Relaxed structures from a DFT study of Ni substituting for Al at the coincidence interface of NiAl(110) with O-terminated α-quartz SiO2(0001)

They can include metastable forms and reference structures, such as a clean host or a free molecule. Learned potentials proposed many of the starting structures, and made any amorphous part.

A periodic cell (Al91Ni93O96Si40), relaxed in r2SCAN with the first 54 atoms held:
320
Lattice="8.5906 0 0 0 20.2483 0 -0.2055 -1.1179 22.9978" pbc="T T T"
Al 0.323 1.729 0.011
Al 5.979 9.548 0.025
Al 0.394 13.598 -0.001
Ni 4.376 11.595 0.145
Ni 4.623 15.631 0.084
Ni 7.573 15.771 0.084
Al 6.074 5.73 0.183
Ni 1.766 19.882 0.2
Ni 4.412 19.917 0.238
Ni 7.407 20.069 0.189
Ni 7.306 3.6 0.286
Ni 2.131 4.267 0.263
Ni 1.568 7.398 0.301
Ni 7.726 11.599 0.334
Ni 4.506 3.777 0.377
Ni 7.671 7.635 0.387
Ni 3.167 9.546 0.438
Ni 1.755 11.624 0.533
O 2.204 10.683 20.132
Si 1.721 12.199 20.113
Si 6.151 -0.818 20.418
Si 1.805 7.101 20.401
Si 5.924 9.851 20.381
Si 6.051 14.707 20.443
Si 1.688 17.089 20.406
Si 5.831 4.633 20.533
Si 1.35 2.234 20.606
O 5.475 0.411 21.19
O 1.165 8.38 21.202
O 6.087 8.532 21.294
O 2.344 15.921 21.348
O 1.01 3.581 21.419
O 5.422 11.062 21.354
O 6.557 13.489 21.383
O 5.229 15.69 21.448
O 6.41 18.176 21.432
O 2.326 6.003 21.451
Al 2.36 9.73 21.535
O 0.728 17.831 21.503
O 6.87 3.853 21.569
O 1.46 12.817 21.64
O 1.416 0.973 21.668
O 4.889 5.296 21.715
Al -0.101 4.444 22.546
Al 3.287 5 22.596
Al 5.874 12.322 22.563
Al 5.809 16.915 22.613
Al 5.644 0.659 22.918
Al 0.334 8.46 22.94
Al 3.006 16.685 22.894
Al 0.069 16.781 22.876
Al 2.833 0.674 22.972
Al 2.891 12.56 22.989
Ni 1.487 14.754 22.977
Ni 4.704 13.734 1.809
Ni 4.66 17.79 1.839
Ni 7.374 17.814 1.769
Ni 7.43 13.736 1.925
Al 3.173 15.746 1.938
Ni 1.736 17.773 1.903
Ni 7.423 1.652 2.01
Al 0.363 3.656 2.036
Al 0.328 15.738 1.965
Al 6.059 15.761 1.971
Al 0.268 19.824 2.048
Ni 1.72 1.562 2.067
Ni 4.567 1.61 2.079
Ni 4.496 5.673 2.066
Ni 7.557 5.654 2.066
Al 3.199 7.737 2.057
Al 6.009 7.652 2.086
Ni 7.481 9.666 2.063
Al 6.045 11.711 2.069
Ni 1.752 13.709 2.094
Al 3.125 19.816 2.126
Al 6.002 19.865 2.064
Al 6.002 3.662 2.204
Ni 1.767 5.703 2.182
Ni 4.72 9.711 2.195
Al 3.268 11.691 2.25
Al 3.117 3.594 2.254
Al 0.373 7.704 2.268
Ni 1.696 9.725 2.318
Al 0.291 11.718 2.325
Al 0.267 17.771 3.918
Al 3.184 17.772 3.942
Al 6.032 13.749 4.035
Ni 1.746 15.752 3.951
Ni 4.62 15.776 3.971
Ni 7.462 15.753 3.987
Al 6.04 17.791 3.96
Al 0.28 1.593 4.099
Al 3.141 1.582 4.143
Al 6.035 1.595 4.117
Ni 7.494 3.623 4.116
Al 0.319 5.647 4.144
Al 6.034 5.639 4.108
Ni 4.609 7.656 4.084
Ni 7.442 7.652 4.109
Al 0.301 13.746 4.124
Al 3.219 13.752 4.059
Ni 1.685 19.808 4.08
Ni 4.6 19.803 4.072
Ni 7.458 19.815 4.07
Ni 1.681 3.612 4.183
Ni 4.593 3.613 4.173
Al 3.165 5.644 4.167
Ni 1.801 7.689 4.171
Al 0.291 9.707 4.223
Al 3.215 9.701 4.21
Al 6.065 9.691 4.167
Ni 4.65 11.714 4.227
Ni 7.417 11.745 4.215
Ni 1.798 11.726 4.263
Ni 1.718 17.789 5.888
Al 0.347 15.742 6.035
Al 3.134 15.743 6.028
Al 6.04 15.767 6.028
Ni 4.572 17.799 5.996
Ni 7.487 17.761 5.98
Ni 7.49 5.653 6.137
Al 6.03 7.651 6.135
Ni 1.784 13.726 6.141
Ni 4.627 13.778 6.083
Al 0.291 19.806 6.117
Al 3.136 19.825 6.082
Al 6.033 19.808 6.089
Ni 1.676 1.584 6.192
Ni 4.61 1.61 6.151
Ni 7.48 1.578 6.19
Al 0.299 3.625 6.22
Al 3.122 3.609 6.173
Al 6.072 3.601 6.184
Ni 4.613 5.602 6.155
Ni 1.714 5.664 6.18
Al 0.315 7.684 6.16
Al 3.2 7.664 6.157
Ni 1.76 9.729 6.228
Ni 4.628 9.691 6.226
Ni 7.463 9.694 6.183
Al 0.295 11.724 6.232
Al 6.045 11.741 6.237
Ni 7.441 13.744 6.18
Al 3.223 11.771 6.285
Al 3.078 17.797 7.948
Ni 7.555 15.738 8.012
Ni 4.494 15.815 7.963
Al 0.349 17.745 7.951
Al 6.022 17.758 7.976
Al 3.15 1.573 8.114
Ni 4.544 3.591 8.146
Al 3.158 5.631 8.146
Al 6.088 5.618 8.111
Ni 1.79 7.681 8.129
Ni 7.446 7.672 8.126
Al 0.386 13.734 8.102
Ni 4.543 19.78 8.063
Ni 7.47 19.772 8.143
Al 6.045 1.516 8.173
Al 0.284 5.683 8.229
Ni 4.604 7.644 8.159
Al 0.294 9.695 8.208
Al 3.19 9.675 8.204
Al 6.076 9.681 8.176
Ni 3.291 13.692 8.213
Ni 1.806 15.696 8.246
Ni 1.717 19.829 8.213
Al 0.279 1.569 8.255
Ni 1.721 3.618 8.31
Ni 7.549 3.598 8.283
Ni 4.667 11.639 8.27
Ni 1.765 11.718 8.255
Ni 7.398 11.77 8.322
Al 5.817 13.803 8.264
Ni 6.057 15.809 9.835
Ni 4.515 17.703 9.769
Ni 7.481 17.786 9.795
Ni 7.486 13.8 9.871
Ni 1.674 17.785 9.934
Ni 4.557 1.562 10.009
Ni 1.773 5.647 10.032
Ni 4.668 5.691 9.964
Ni 4.678 9.646 10.034
Ni 1.726 13.637 10.014
Ni 1.837 1.569 10.064
Al 5.968 3.593 10.08
Ni 7.398 5.597 10.145
Ni 0.334 7.641 10.057
Ni 7.446 9.601 10.101
Ni 1.73 9.738 10.061
Ni 7.374 1.626 10.178
Al 6.084 7.66 10.223
Al 3.379 15.603 10.233
Ni 5.909 19.685 10.169
Al 0.138 -0.419 10.329
Al 3.282 11.724 10.26
Al 0.285 11.763 10.323
Al 0.264 15.809 10.312
Al 3.132 7.675 10.411
Al 3.299 19.716 10.442
Al 3.248 3.657 10.493
Al 0.393 3.578 10.607
Al 6.054 11.739 10.569
O 4.581 12.34 11.612
O 7.629 11.31 11.703
O 3.196 14.535 11.68
Al 5.996 17.474 11.656
O 0.224 15.337 12.028
Al 5.526 0.844 12.104
Al 0.941 8.034 12.207
Al 1.369 18.343 12.165
O 0.333 -0.442 12.303
O 3.634 4.135 12.262
O 0.645 4.183 12.308
Al 5.27 5.392 12.284
O 7.077 5.598 12.299
O 2.771 7.968 12.286
O 2.925 19.187 12.515
O 7.124 1.418 12.588
Si 3.974 13.498 12.66
O 4.631 17.158 12.719
O 7.248 17.369 12.868
O 0.475 9.437 13.088
O 4.476 1.724 13.17
Si 8.355 5.189 13.178
O 4.985 6.846 13.157
Si 8.161 10.74 13.18
Si 8.225 16.178 13.234
Si 8.289 0.646 13.359
Si 4.032 18.427 13.434
Si 4.017 3.179 13.521
Si 3.832 7.842 13.535
O 5.172 14.247 13.48
O 0.635 6.61 13.688
O 2.991 12.701 13.713
O 1 17.24 13.679
O 5.241 19.53 13.714
O 0.425 11.971 13.813
O 0.795 1.69 13.918
O 5.297 4.192 13.947
O 4.436 9.279 13.977
O 6.829 10.412 14.01
O 7.582 15.192 14.355
O 7.651 -0.157 14.635
O 7.8 4.597 14.599
O 2.926 3.09 14.703
Si 1.779 12.183 14.685
O 2.989 7.207 14.765
Si 6.11 14.591 14.77
O 3.296 17.962 14.804
Si 5.717 9.666 14.889
Si 6.161 -0.58 15.086
Si 1.824 17.396 15.134
Si 1.725 2.099 15.17
Si 6.323 4.408 15.226
Si 1.461 6.948 15.157
O 2.036 10.773 15.466
O 6.293 8.321 15.595
O 6.274 13.201 15.568
O 1.741 15.921 15.694
O 2.215 0.7 15.812
O 0.939 8.315 15.844
O 1.526 13.309 15.819
O 5.45 15.693 15.766
O 6.134 18.26 15.835
O 5.47 0.564 15.979
O 5.849 5.713 16.031
O 5.284 10.731 16.011
O 6.226 3.091 16.122
O 1.413 5.657 16.106
O 1.145 18.488 16.091
O 0.971 2.981 16.302
Si 1.544 9.67 16.558
Si 6.059 7.174 16.706
Si 5.731 12.137 16.659
Si 1.579 14.658 16.686
Si 5.758 16.963 16.728
Si 1.708 -0.428 16.852
Si 5.677 1.822 16.96
Si 1.238 4.37 17.085
O 2.828 9.262 17.442
O 4.394 12.661 17.384
O 0.36 10.261 17.49
O 0.202 14.787 17.526
O 4.255 2.204 17.63
O 7.39 7.074 17.629
O 4.76 7.499 17.596
O 2.876 14.741 17.639
O 4.409 17.223 17.593
O 0.464 0.13 17.691
O 6.917 11.93 17.714
O 7.057 16.733 17.666
O 2.983 -0.805 17.751
O -0.115 4.644 17.938
O 2.576 4.219 18.017
O 6.757 1.436 18.072
Si 3.864 8.546 18.445
Si 3.842 13.736 18.445
Si 8.053 11.134 18.522
Si 8.143 15.896 18.518
Si 3.873 18.391 18.591
Si 3.601 3.173 18.743
Si 7.953 5.989 18.684
Si 8.04 0.763 18.762
O 0.804 16.75 19.089
O 4.82 9.605 19.198
O 0.371 12.282 19.234
O 5.107 14.418 19.16
O 5.209 19.066 19.155
O 0.653 6.564 19.431
O 0.181 1.962 19.546
O 4.846 3.886 19.506
O 3.05 7.69 19.558
O 7.337 10.206 19.637
O 2.93 13.097 19.586
O 6.743 5.647 19.694
O 7.591 -0.398 19.781
O 2.767 2.322 19.83
O 7.415 15.313 19.824
O 2.962 17.903 19.827

A periodic cell (Al91Ni93O96Si40), relaxed in r2SCAN with the first 54 atoms held:
320
Lattice="8.5906 0 0 0 20.2483 0 -0.2055 -1.1179 22.9978" pbc="T T T"
Al 0.323 1.729 0.011
Al 5.979 9.548 0.025
Al 0.394 13.598 -0.001
Ni 4.376 11.595 0.145
Ni 4.623 15.631 0.084
Ni 7.573 15.771 0.084
Al 6.074 5.73 0.183
Ni 1.766 19.882 0.2
Ni 4.412 19.917 0.238
Ni 7.407 20.069 0.189
Ni 7.306 3.6 0.286
Ni 2.131 4.267 0.263
Ni 1.568 7.398 0.301
Ni 7.726 11.599 0.334
Ni 4.506 3.777 0.377
Ni 7.671 7.635 0.387
Ni 3.167 9.546 0.438
Ni 1.755 11.624 0.533
O 2.204 10.683 20.132
Si 1.721 12.199 20.113
Si 6.151 -0.818 20.418
Si 1.805 7.101 20.401
Si 5.924 9.851 20.381
Si 6.051 14.707 20.443
Si 1.688 17.089 20.406
Si 5.831 4.633 20.533
Si 1.35 2.234 20.606
O 5.475 0.411 21.19
O 1.165 8.38 21.202
O 6.087 8.532 21.294
O 2.344 15.921 21.348
O 1.01 3.581 21.419
O 5.422 11.062 21.354
O 6.557 13.489 21.383
O 5.229 15.69 21.448
O 6.41 18.176 21.432
O 2.326 6.003 21.451
Al 2.36 9.73 21.535
O 0.728 17.831 21.503
O 6.87 3.853 21.569
O 1.46 12.817 21.64
O 1.416 0.973 21.668
O 4.889 5.296 21.715
Al -0.101 4.444 22.546
Al 3.287 5 22.596
Al 5.874 12.322 22.563
Al 5.809 16.915 22.613
Al 5.644 0.659 22.918
Al 0.334 8.46 22.94
Al 3.006 16.685 22.894
Al 0.069 16.781 22.876
Al 2.833 0.674 22.972
Al 2.891 12.56 22.989
Ni 1.487 14.754 22.977
Ni 4.699 13.735 1.82
Ni 4.659 17.793 1.837
Ni 7.373 17.814 1.77
Ni 7.424 13.74 1.918
Al 3.174 15.748 1.944
Ni 1.736 17.773 1.905
Ni 7.419 1.653 2.001
Al 0.361 3.66 2.034
Al 0.326 15.74 1.97
Al 6.055 15.764 1.98
Al 0.267 19.824 2.045
Ni 1.72 1.562 2.059
Ni 4.564 1.613 2.068
Ni 4.493 5.676 2.069
Ni 7.552 5.657 2.071
Al 3.195 7.739 2.06
Al 6.006 7.653 2.087
Ni 7.479 9.667 2.056
Al 6.045 11.714 2.067
Ni 1.755 13.711 2.097
Al 3.123 19.817 2.122
Al 6 19.866 2.059
Al 6 3.667 2.203
Ni 1.763 5.704 2.188
Ni 4.72 9.713 2.189
Al 3.268 11.695 2.25
Al 3.112 3.599 2.253
Al 0.369 7.704 2.268
Ni 1.689 9.726 2.311
Al 0.282 11.723 2.318
Al 0.267 17.778 3.92
Al 3.181 17.781 3.943
Al 6.028 13.758 4.047
Ni 1.749 15.754 3.958
Ni 4.618 15.784 3.988
Ni 7.452 15.764 4.003
Al 6.034 17.799 3.966
Al 0.275 1.603 4.08
Al 3.138 1.592 4.127
Al 6.03 1.605 4.098
Ni 7.491 3.628 4.113
Al 6.03 5.645 4.114
Ni 4.606 7.657 4.089
Ni 7.438 7.655 4.111
Al 0.292 13.76 4.111
Al 3.219 13.756 4.079
Ni 1.682 19.818 4.074
Ni 4.596 19.816 4.064
Ni 7.454 19.822 4.062
Ni 1.677 3.625 4.187
Ni 4.585 3.624 4.17
Al 0.311 5.653 4.151
Al 3.161 5.653 4.175
Ni 1.793 7.691 4.172
Al 0.284 9.709 4.216
Al 3.21 9.703 4.199
Al 6.064 9.695 4.16
Ni 1.773 11.727 4.236
Ni 4.662 11.719 4.216
Ni 7.418 11.753 4.216
Ni 1.717 17.808 5.891
Al 0.352 15.764 6.045
Al 3.134 15.774 6.039
Ni 4.56 17.817 6.006
Ni 7.489 17.781 5.985
Ni 1.671 1.605 6.149
Ni 4.605 1.625 6.122
Al 6.028 7.665 6.137
Ni 1.764 13.731 6.148
Al 6.029 15.779 6.05
Al 0.291 19.826 6.106
Al 3.127 19.839 6.077
Al 6.026 19.828 6.076
Ni 7.47 1.6 6.156
Al 0.295 3.645 6.234
Al 3.121 3.635 6.179
Al 6.063 3.623 6.17
Ni 4.614 5.626 6.173
Ni 1.7 5.681 6.188
Ni 7.483 5.66 6.159
Al 0.304 7.694 6.162
Al 3.19 7.681 6.16
Ni 1.742 9.731 6.216
Ni 4.631 9.7 6.218
Ni 7.458 9.708 6.177
Al 0.292 11.741 6.24
Al 3.204 11.734 6.216
Al 6.048 11.757 6.242
Ni 4.61 13.766 6.154
Ni 7.459 13.768 6.174
Ni 4.48 15.821 8.037
Ni 7.586 15.785 8.028
Al 0.345 17.802 7.962
Al 3.076 17.823 7.97
Al 6.03 17.789 7.957
Al 3.127 1.605 8.062
Al 6.018 1.589 8.141
Ni 4.548 3.628 8.132
Al 6.079 5.614 8.139
Al 3.141 5.666 8.139
Ni 1.772 7.708 8.141
Ni 7.434 7.695 8.124
Ni 4.541 19.816 8.051
Ni 7.461 19.827 8.112
Ni 1.712 -0.392 8.228
Al 0.289 1.608 8.196
Ni 4.605 7.681 8.151
Al 0.281 9.718 8.195
Al 3.186 9.701 8.193
Al 6.069 9.721 8.171
Al 0.365 13.754 8.159
Al 3.211 13.752 8.199
Al 5.958 13.856 8.241
Ni 7.518 3.632 8.279
Al 0.275 5.701 8.253
Ni 1.796 11.748 8.261
Ni 4.627 11.727 8.264
Ni 1.775 15.738 8.295
Ni 1.732 3.65 8.358
Ni 7.394 11.8 8.35
Ni 6.069 15.869 9.844
Ni 4.569 17.813 9.764
Ni 7.448 17.87 9.799
Ni 4.492 1.568 9.933
Ni 4.642 5.763 9.941
Ni 7.492 13.84 9.948
Ni 1.824 1.604 10.036
Ni 7.383 1.697 10.038
Ni 1.785 5.658 10.044
Ni 1.705 9.72 10.047
Ni 4.676 9.671 10.023
Ni 1.664 17.857 9.961
Ni 5.926 3.616 10.132
Ni 7.353 5.605 10.148
Ni 0.299 7.636 10.064
Ni 7.453 9.631 10.095
Ni 1.799 13.681 10.115
Ni 5.937 -0.441 10.157
Al 6.091 7.691 10.228
Al 3.247 11.635 10.347
Al 0.306 11.779 10.322
Al 0.233 15.911 10.31
Al 0.073 -0.33 10.365
Al 3.13 7.7 10.405
Al 3.292 15.868 10.366
Al 3.295 -0.486 10.504
Al 3.376 3.693 10.488
Al 0.327 3.601 10.591
Al 6.039 11.764 10.561
O 4.564 12.371 11.617
O 3.149 14.565 11.641
O 7.634 11.31 11.689
Al 5.985 17.527 11.67
Al 5.645 1.223 11.93
O 0.17 15.356 12.004
Al 5.31 5.306 12.221
Al 0.945 8.031 12.207
Al 1.327 18.398 12.188
O 0.272 -0.398 12.322
O 3.625 4.148 12.274
O 0.678 4.195 12.274
O 7.106 5.592 12.267
O 2.77 7.947 12.278
O 2.891 19.232 12.539
Si 3.938 13.535 12.642
O 4.55 17.184 12.636
O 7.142 1.567 12.744
O 7.184 17.362 12.918
O 4.469 1.729 13.11
O 4.989 6.785 13.072
O 0.472 9.432 13.085
Si 8.376 5.181 13.156
Si 8.154 10.732 13.169
Si 8.187 16.18 13.234
Si 8.27 0.684 13.422
Si 4.001 18.437 13.44
Si 4.022 3.177 13.519
Si 3.853 7.778 13.505
O 5.123 14.297 13.467
O 0.649 6.603 13.677
O 2.954 12.733 13.689
O 0.957 17.243 13.677
O 0.407 11.965 13.813
O 5.221 19.449 13.792
O 5.323 4.166 13.931
O 0.842 1.669 13.955
O 4.451 9.216 13.958
O 6.814 10.403 13.986
O 7.564 15.162 14.34
O 7.819 4.586 14.574
O 7.646 -0.164 14.671
O 2.965 3.074 14.729
O 3.021 7.14 14.741
Si 1.765 12.182 14.676
Si 6.078 14.603 14.759
O 3.264 17.904 14.787
Si 5.715 9.646 14.871
Si 6.147 -0.587 15.113
Si 1.487 6.926 15.143
Si 1.787 17.381 15.133
Si 1.764 2.086 15.202
Si 6.344 4.4 15.209
O 2.046 10.773 15.448
O 6.214 13.203 15.546
O 6.313 8.32 15.595
O 1.683 15.908 15.698
O 2.249 0.691 15.849
O 0.983 8.305 15.818
O 1.513 13.294 15.82
O 5.447 15.72 15.752
O 6.162 18.29 15.936
O 5.459 0.585 15.976
O 5.869 5.715 16.002
O 5.264 10.72 15.98
O 6.248 3.103 16.134
O 1.413 5.649 16.107
O 1.135 18.487 16.091
O 0.998 2.973 16.323
Si 1.566 9.663 16.543
Si 5.723 12.117 16.641
Si 6.072 7.166 16.697
Si 1.576 14.639 16.69
Si 5.765 16.959 16.753
Si 1.712 -0.443 16.864
Si 5.683 1.832 16.959
Si 1.248 4.369 17.096
O 2.852 9.261 17.427
O 4.404 12.62 17.415
O 0.382 10.24 17.485
O 4.261 2.218 17.629
O 7.399 7.066 17.624
O 4.773 7.489 17.592
O 0.222 14.747 17.566
O 2.903 14.723 17.602
O 4.416 17.189 17.628
O 0.474 0.125 17.705
O 6.945 11.906 17.656
O 7.064 16.682 17.675
O 2.983 -0.84 17.756
O -0.109 4.638 17.945
O 2.583 4.235 18.033
O 6.759 1.433 18.073
Si 3.873 8.537 18.439
Si 3.849 13.724 18.442
Si 8.062 11.121 18.502
Si 8.156 15.871 18.533
Si 3.879 18.373 18.604
Si 3.603 3.176 18.747
Si 7.955 5.984 18.685
Si 8.041 0.762 18.765
O 0.813 16.743 19.087
O 4.819 9.596 19.201
O 0.372 12.268 19.228
O 5.114 14.412 19.157
O 5.212 19.062 19.157
O 0.649 6.562 19.438
O 4.847 3.882 19.514
O 3.046 7.685 19.547
O 0.178 1.963 19.55
O 7.329 10.209 19.621
O 2.919 13.111 19.584
O 6.742 5.647 19.692
O 7.592 -0.397 19.787
O 2.766 2.321 19.829
O 7.427 15.31 19.848
O 2.968 17.904 19.847

A periodic cell (Al91Ni93O96Si40), relaxed in r2SCAN with the first 54 atoms held:
320
Lattice="8.5906 0 0 0 20.2483 0 -0.2055 -1.1179 22.9978" pbc="T T T"
Al 0.323 1.729 0.011
Al 5.979 9.548 0.025
Al 0.394 13.598 -0.001
Ni 4.376 11.595 0.145
Ni 4.623 15.631 0.084
Ni 7.573 15.771 0.084
Al 6.074 5.73 0.183
Ni 1.766 19.882 0.2
Ni 4.412 19.917 0.238
Ni 7.407 20.069 0.189
Ni 7.306 3.6 0.286
Ni 2.131 4.267 0.263
Ni 1.568 7.398 0.301
Ni 7.726 11.599 0.334
Ni 4.506 3.777 0.377
Ni 7.671 7.635 0.387
Ni 3.167 9.546 0.438
Ni 1.755 11.624 0.533
O 2.204 10.683 20.132
Si 1.721 12.199 20.113
Si 6.151 -0.818 20.418
Si 1.805 7.101 20.401
Si 5.924 9.851 20.381
Si 6.051 14.707 20.443
Si 1.688 17.089 20.406
Si 5.831 4.633 20.533
Si 1.35 2.234 20.606
O 5.475 0.411 21.19
O 1.165 8.38 21.202
O 6.087 8.532 21.294
O 2.344 15.921 21.348
O 1.01 3.581 21.419
O 5.422 11.062 21.354
O 6.557 13.489 21.383
O 5.229 15.69 21.448
O 6.41 18.176 21.432
O 2.326 6.003 21.451
Al 2.36 9.73 21.535
O 0.728 17.831 21.503
O 6.87 3.853 21.569
O 1.46 12.817 21.64
O 1.416 0.973 21.668
O 4.889 5.296 21.715
Al -0.101 4.444 22.546
Al 3.287 5 22.596
Al 5.874 12.322 22.563
Al 5.809 16.915 22.613
Al 5.644 0.659 22.918
Al 0.334 8.46 22.94
Al 3.006 16.685 22.894
Al 0.069 16.781 22.876
Al 2.833 0.674 22.972
Al 2.891 12.56 22.989
Ni 1.487 14.754 22.977
Ni 4.699 13.732 1.824
Ni 4.661 17.789 1.835
Ni 7.375 17.811 1.771
Ni 7.426 13.736 1.92
Al 3.175 15.741 1.943
Ni 1.737 17.765 1.905
Ni 7.423 1.645 2.008
Al 0.362 3.651 2.037
Ni 7.484 9.661 2.047
Al 0.329 15.731 1.97
Al 6.058 15.758 1.977
Al 0.269 19.818 2.047
Ni 1.721 1.555 2.067
Ni 4.568 1.603 2.077
Ni 4.499 5.671 2.07
Ni 7.554 5.65 2.069
Al 6.01 7.646 2.084
Al 3.203 7.731 2.052
Al 6.047 11.709 2.072
Ni 1.758 13.702 2.102
Al 3.125 19.81 2.124
Al 6.003 19.859 2.063
Al 6.002 3.656 2.205
Ni 1.77 5.699 2.182
Ni 4.723 9.706 2.18
Al 3.117 3.588 2.252
Al 0.371 7.693 2.265
Ni 1.693 9.719 2.308
Al 0.281 11.716 2.321
Al 3.273 11.687 2.254
Al 0.269 17.758 3.919
Al 3.188 17.762 3.941
Ni 1.753 15.737 3.96
Ni 7.455 15.739 4.003
Ni 4.623 15.759 3.98
Al 6.039 17.779 3.964
Al 0.279 1.585 4.096
Al 3.143 1.573 4.14
Al 6.037 1.587 4.114
Ni 7.492 3.615 4.119
Al 0.321 5.634 4.144
Al 6.034 5.632 4.111
Ni 4.608 7.646 4.084
Ni 7.441 7.639 4.108
Al 6.068 9.676 4.144
Al 0.295 13.738 4.12
Al 3.224 13.734 4.088
Al 6.032 13.735 4.052
Ni 1.686 19.8 4.077
Ni 4.601 19.796 4.066
Ni 7.46 19.8 4.067
Ni 1.684 3.6 4.182
Ni 4.595 3.605 4.174
Al 3.165 5.632 4.169
Ni 1.806 7.667 4.157
Al 0.298 9.691 4.202
Al 3.21 9.688 4.194
Ni 1.776 11.714 4.237
Ni 4.674 11.697 4.235
Ni 7.415 11.733 4.229
Ni 1.723 17.778 5.883
Al 0.354 15.727 6.047
Al 3.147 15.736 6.036
Ni 7.492 17.743 5.982
Ni 4.573 17.783 5.998
Ni 4.608 1.601 6.148
Ni 7.484 5.643 6.137
Al 0.326 7.656 6.146
Al 6.027 7.672 6.148
Ni 7.5 9.643 6.114
Al 6.035 15.743 6.051
Al 0.295 19.798 6.114
Al 3.136 19.814 6.082
Al 6.035 19.8 6.082
Ni 1.68 1.577 6.184
Ni 7.482 1.571 6.185
Al 0.298 3.619 6.219
Al 3.127 3.606 6.172
Al 6.07 3.594 6.184
Ni 1.718 5.647 6.186
Ni 4.618 5.602 6.155
Al 3.19 7.65 6.156
Ni 1.74 9.707 6.222
Ni 4.605 9.657 6.176
Al 0.293 11.711 6.243
Al 3.211 11.703 6.223
Ni 1.773 13.698 6.162
Ni 4.636 13.709 6.168
Ni 7.446 13.716 6.187
Al 6.067 11.649 6.293
Ni 4.487 15.778 8.034
Ni 7.596 15.756 8.032
Al 0.361 17.766 7.956
Al 3.083 17.786 7.953
Al 6.032 17.751 7.964
Al 3.149 1.579 8.109
Ni 4.54 3.6 8.145
Al 6.086 5.616 8.106
Al 3.163 5.656 8.147
Ni 1.778 7.701 8.144
Ni 4.615 7.662 8.15
Ni 7.446 7.655 8.089
Ni 6.107 9.688 8.081
Ni 4.55 19.782 8.056
Ni 7.47 19.786 8.133
Al 6.044 1.524 8.167
Al 0.286 1.576 8.245
Al 0.28 5.693 8.232
Al 0.216 9.698 8.171
Al 3.217 9.677 8.165
Al 0.36 13.71 8.165
Al 3.228 13.694 8.204
Ni 1.724 19.832 8.226
Ni 1.724 3.64 8.309
Ni 7.551 3.605 8.281
Ni 1.79 11.705 8.263
Ni 4.66 11.682 8.288
Al 5.968 13.829 8.256
Ni 1.787 15.685 8.287
Ni 7.383 11.79 8.393
Ni 4.547 17.754 9.763
Ni 7.473 17.828 9.791
Ni 4.715 9.673 9.943
Ni 6.076 15.84 9.851
Ni 4.557 1.587 10.001
Ni 1.775 5.696 10.031
Ni 4.668 5.712 9.961
Ni 0.277 7.664 10.049
Ni 1.695 9.707 10.008
Ni 7.505 13.83 9.966
Ni 1.693 17.806 9.952
Ni 1.835 1.594 10.06
Al 5.964 3.607 10.078
Ni 7.384 5.601 10.146
Ni 7.421 9.654 10.056
Ni 1.805 13.635 10.114
Ni 7.383 1.651 10.161
Al 6.107 7.691 10.158
Ni 5.922 19.727 10.169
Al 0.135 -0.39 10.336
Al 0.299 11.752 10.341
Al 3.299 15.804 10.349
Al 0.257 15.875 10.314
Al 3.3 -0.499 10.43
Al 3.171 7.719 10.406
Al 3.267 11.588 10.355
Al 3.245 3.684 10.488
Al 0.394 3.601 10.6
Al 6.051 11.745 10.586
O 4.57 12.341 11.634
O 3.156 14.532 11.65
O 7.631 11.341 11.728
Al 6.008 17.515 11.659
O 0.193 15.337 12.015
Al 5.538 0.888 12.087
Al 0.936 8.07 12.186
Al 1.37 18.36 12.174
O 0.323 -0.431 12.307
O 3.629 4.147 12.259
O 0.648 4.206 12.299
Al 5.27 5.407 12.277
O 7.075 5.612 12.294
O 2.764 7.977 12.277
O 2.915 19.207 12.54
O 7.125 1.444 12.609
Si 3.948 13.51 12.652
O 4.618 17.174 12.691
O 7.238 17.379 12.89
O 4.98 6.862 13.145
O 0.477 9.455 13.099
O 4.473 1.734 13.165
Si 8.354 5.205 13.173
Si 8.153 10.752 13.196
Si 8.212 16.18 13.233
Si 8.287 0.658 13.369
Si 4.027 18.434 13.437
Si 4.015 3.19 13.516
Si 3.822 7.849 13.529
O 5.134 14.28 13.47
O 0.628 6.622 13.686
O 2.964 12.72 13.708
O 0.997 17.231 13.675
O 5.24 19.523 13.727
O 0.406 11.98 13.848
O 0.801 1.695 13.922
O 5.296 4.203 13.94
O 4.422 9.285 13.981
O 6.817 10.41 14.014
O 7.566 15.183 14.343
O 7.652 -0.152 14.642
O 7.799 4.602 14.591
O 2.929 3.098 14.704
Si 1.771 12.189 14.699
O 2.984 7.207 14.757
Si 6.088 14.597 14.759
O 3.299 17.938 14.803
Si 5.706 9.664 14.892
Si 6.161 -0.579 15.091
Si 1.821 17.392 15.132
Si 1.731 2.106 15.173
Si 6.324 4.41 15.219
Si 1.455 6.953 15.151
O 2.045 10.777 15.469
O 6.243 13.197 15.544
O 6.284 8.319 15.594
O 1.727 15.92 15.7
O 2.221 0.707 15.817
O 0.939 8.32 15.843
O 1.533 13.308 15.84
O 5.445 15.698 15.766
O 6.141 18.263 15.847
O 5.468 0.563 15.984
O 5.849 5.711 16.031
O 5.277 10.727 16.02
O 6.227 3.09 16.112
O 1.408 5.663 16.104
O 1.147 18.495 16.08
O 0.974 2.987 16.302
Si 1.544 9.673 16.558
Si 6.056 7.172 16.706
Si 5.724 12.139 16.654
Si 1.578 14.661 16.699
Si 5.756 16.965 16.732
Si 1.707 -0.425 16.85
Si 5.677 1.827 16.958
Si 1.239 4.377 17.084
O 2.826 9.262 17.445
O 4.391 12.665 17.386
O 0.359 10.267 17.486
O 0.2 14.784 17.537
O 4.256 2.211 17.627
O 7.386 7.076 17.63
O 4.757 7.496 17.597
O 2.878 14.751 17.647
O 4.407 17.224 17.595
O 0.461 0.131 17.686
O 6.922 11.944 17.699
O 7.054 16.728 17.67
O 2.979 -0.807 17.752
O -0.116 4.647 17.938
O 2.576 4.227 18.018
O 6.757 1.444 18.071
Si 3.863 8.546 18.446
Si 3.842 13.739 18.447
Si 8.05 11.142 18.515
Si 8.142 15.896 18.523
Si 3.871 18.393 18.592
Si 3.6 3.178 18.742
Si 7.952 5.992 18.684
Si 8.039 0.765 18.76
O 0.803 16.753 19.088
O 4.818 9.603 19.2
O 0.371 12.284 19.234
O 5.11 14.418 19.159
O 5.207 19.068 19.156
O 0.652 6.567 19.43
O 0.181 1.961 19.546
O 4.845 3.888 19.506
O 3.051 7.69 19.56
O 7.331 10.214 19.629
O 2.93 13.097 19.587
O 6.744 5.648 19.695
O 7.589 -0.397 19.778
O 2.765 2.325 19.828
O 7.417 15.317 19.832
O 2.962 17.904 19.829
